Relaxed crystal structures

Sr2PdZn (R3m), relaxed in r2SCAN:
{"group": "R3m", "cell": {"a": 4.424, "c": 23.636}, "sites": [["Sr", "3a", 0, 0, 0], ["Sr", "3a", 0, 0, 0.172], ["Pd", "3a", 0, 0, 0.4189], ["Zn", "3a", 0, 0, 0.7529]]}

Sr2PdZn (Amm2), relaxed in r2SCAN:
{"group": "Amm2", "cell": {"a": 4.478, "b": 4.524, "c": 11.601}, "sites": [["Sr", "2a", 0, 0, 0.138], ["Sr", "2b", 0.5, 0, 0.8573], ["Pd", "2a", 0, 0, 0.4426], ["Zn", "2b", 0.5, 0, 0.5538]]}

La2Pd5Zn5 (Pmmm), relaxed in r2SCAN:
{"group": "Pmmm", "cell": {"a": 4.315, "b": 5.33, "c": 9.434}, "sites": [["La", "1a", 0, 0, 0], ["La", "1g", 0, 0.5, 0.5], ["Pd", "1d", 0.5, 0, 0.5], ["Pd", "2q", 0, 0, 0.317], ["Pd", "2r", 0, 0.5, 0.1663], ["Zn", "1f", 0.5, 0.5, 0], ["Zn", "4v", 0.5, 0.2499, 0.2526]]}

SrPd2Zn4 (P42/mnm), relaxed in r2SCAN:
{"group": "P4_2/mnm", "cell": {"a": 7.713, "c": 4.142}, "sites": [["Sr", "2a", 0, 0, 0], ["Pd", "4f", 0.2751, 0.2751, 0], ["Zn", "8i", 0.1454, 0.591, 0]]}

SrPd2Zn4 (Pnma), relaxed in r2SCAN:
{"group": "Pnma", "cell": {"a": 8.622, "b": 5.339, "c": 10.699}, "sites": [["Sr", "4c", 0.2654, 0.25, 0.5615], ["Zn", "8d", 0.059, 0.5054, 0.3149], ["Zn", "4c", 0.1406, 0.25, 0.8747], ["Zn", "4c", 0.3104, 0.25, 0.249], ["Pd", "4c", 0.0559, 0.25, 0.1091], ["Pd", "4c", 0.3983, 0.25, 0.0159]]}

Pd3CuZn4 (P4/mmm), relaxed in r2SCAN:
{"group": "P4/mmm", "cell": {"a": 2.931, "c": 12.631}, "sites": [["Pd", "1a", 0, 0, 0], ["Pd", "2g", 0, 0, 0.2563], ["Cu", "1b", 0, 0, 0.5], ["Zn", "2h", 0.5, 0.5, 0.1289], ["Zn", "2h", 0.5, 0.5, 0.3851]]}

Pd3CuZn4 (P4/mmm), relaxed in r2SCAN:
{"group": "P4/mmm", "cell": {"a": 3.972, "c": 6.917}, "sites": [["Cu", "1a", 0, 0, 0], ["Pd", "1c", 0.5, 0.5, 0], ["Pd", "1b", 0, 0, 0.5], ["Pd", "1d", 0.5, 0.5, 0.5], ["Zn", "4i", 0, 0.5, 0.2483]]}

Y2PdZn (Amm2), relaxed in r2SCAN:
{"group": "Amm2", "cell": {"a": 4.509, "b": 3.795, "c": 10.719}, "sites": [["Y", "2a", 0, 0, 0.138], ["Y", "2b", 0.5, 0, 0.8582], ["Pd", "2a", 0, 0, 0.4262], ["Zn", "2b", 0.5, 0, 0.5746]]}
